Relaxed crystal structures

ThCuAl2 (Cmcm), relaxed in r2SCAN:
{"group": "Cmcm", "cell": {"a": 4.222, "b": 17.624, "c": 4.283}, "sites": [["Th", "4c", 0, 0.1062, 0.25], ["Cu", "4c", 0, 0.3242, 0.25], ["Al", "4c", 0, 0.461, 0.25], ["Al", "4c", 0, 0.7501, 0.25]]}

CeCuSi2 (Cmcm), relaxed in r2SCAN:
{"group": "Cmcm", "cell": {"a": 4.204, "b": 16.712, "c": 4.104}, "sites": [["Ce", "4c", 0, 0.1044, 0.25], ["Cu", "4c", 0, 0.3227, 0.25], ["Si", "4c", 0, 0.4632, 0.25], ["Si", "4c", 0, 0.7508, 0.25]]}

PrCuSn2 (Cmcm), relaxed in r2SCAN:
{"group": "Cmcm", "cell": {"a": 4.465, "b": 18.792, "c": 4.555}, "sites": [["Pr", "4c", 0, 0.1052, 0.25], ["Cu", "4c", 0, 0.3238, 0.25], ["Sn", "4c", 0, 0.4565, 0.25], ["Sn", "4c", 0, 0.7493, 0.25]]}

CeCu2Si (Cmcm), relaxed in r2SCAN:
{"group": "Cmcm", "cell": {"a": 4.051, "b": 17.315, "c": 4.095}, "sites": [["Ce", "4c", 0, 0.1106, 0.25], ["Cu", "4c", 0, 0.4616, 0.25], ["Cu", "4c", 0, 0.7499, 0.25], ["Si", "4c", 0, 0.3237, 0.25]]}

PrCu2Si (Cmcm), relaxed in r2SCAN:
{"group": "Cmcm", "cell": {"a": 4.077, "b": 17.327, "c": 4.11}, "sites": [["Pr", "4c", 0, 0.1096, 0.25], ["Cu", "4c", 0, 0.4618, 0.25], ["Cu", "4c", 0, 0.7499, 0.25], ["Si", "4c", 0, 0.3232, 0.25]]}

CeCuGe2 (Cmcm), relaxed in r2SCAN:
{"group": "Cmcm", "cell": {"a": 4.317, "b": 16.969, "c": 4.263}, "sites": [["Ce", "4c", 0, 0.1059, 0.25], ["Cu", "4c", 0, 0.3218, 0.25], ["Ge", "4c", 0, 0.4613, 0.25], ["Ge", "4c", 0, 0.7507, 0.25]]}

PrCuGe2 (Cmcm), relaxed in r2SCAN:
{"group": "Cmcm", "cell": {"a": 4.304, "b": 17.265, "c": 4.211}, "sites": [["Pr", "4c", 0, 0.1046, 0.25], ["Cu", "4c", 0, 0.3233, 0.25], ["Ge", "4c", 0, 0.4608, 0.25], ["Ge", "4c", 0, 0.751, 0.25]]}

PrCu2Al (Cmcm), relaxed in r2SCAN:
{"group": "Cmcm", "cell": {"a": 4.178, "b": 17.31, "c": 4.268}, "sites": [["Pr", "4c", 0, 0.106, 0.25], ["Cu", "4c", 0, 0.465, 0.25], ["Cu", "4c", 0, 0.749, 0.25], ["Al", "4c", 0, 0.3204, 0.25]]}
